Relaxed point defects in Zr2CN (R-3m)

Each is one defect in a periodic cell, named by the atoms that it adds and removes. Nearby atoms may have rearranged, and its site needn't be the most stable one. Unless it was free, the lattice is the bulk crystal's, which may come from another functional.

One interstitial He atom (C13HeN13Zr26), relaxed in r2SCAN with the lattice free:
53
Lattice="-4.9428 -4.7562 5.3919 -6.5903 1.9025 -5.3919 -9.8855 -9.5123 -5.3919" pbc="T T T"
Zr -14.816 -6.658 -9.473
N -14.825 -8.567 -8.107
N -13.18 -5.712 -8.104
Zr -9.879 -1.913 -6.753
Zr -18.109 -10.464 -6.746
Zr -13.185 -7.616 -6.749
Zr -11.536 -4.77 -6.746
C -13.179 -9.514 -5.451
C -16.471 -9.512 -5.408
C -14.831 -6.663 -5.413
C -11.531 -6.665 -5.408
C -9.88 -3.814 -5.404
C -8.24 -0.952 -5.408
Zr -16.48 -11.427 -4.073
Zr -14.89 -8.526 -4.118
Zr -11.468 -8.527 -4.118
Zr -13.185 -5.699 -4.073
Zr -9.884 -5.706 -4.061
Zr -11.535 -2.866 -4.081
Zr -8.234 -2.857 -4.061
Zr -6.577 -0.002 -4.073
He -13.179 -9.514 -3.237
N -14.917 -10.519 -2.693
N -11.44 -10.517 -2.693
N -16.469 -7.61 -2.722
N -9.885 -7.617 -2.722
N -13.181 -7.507 -2.693
N -11.534 -4.757 -2.712
N -8.236 -4.758 -2.709
N -9.888 -1.901 -2.722
N -6.587 -1.904 -2.712
Zr -14.822 -12.36 -1.361
Zr -9.894 -9.515 -1.361
Zr -11.539 -6.651 -1.354
Zr -4.935 -0.956 -1.357
Zr -8.239 -6.656 -1.348
Zr -9.878 -3.807 -1.348
Zr -6.592 -3.812 -1.348
Zr -13.179 -9.514 -1.24
C -13.175 -11.411 -0.012
C -11.539 -8.563 -0.012
C -9.885 -5.708 -0.02
C -6.59 -5.711 -0.02
C -8.234 -2.856 -0.02
C -4.937 -2.858 -0.021
Zr -11.534 -10.467 1.331
Zr -9.891 -7.604 1.311
Zr -8.236 -4.758 1.306
Zr -3.294 -1.978 1.274
N -8.234 -6.658 2.677
N -6.593 -3.807 2.677
Zr -6.589 -5.703 4.035
C -4.942 -4.753 5.371
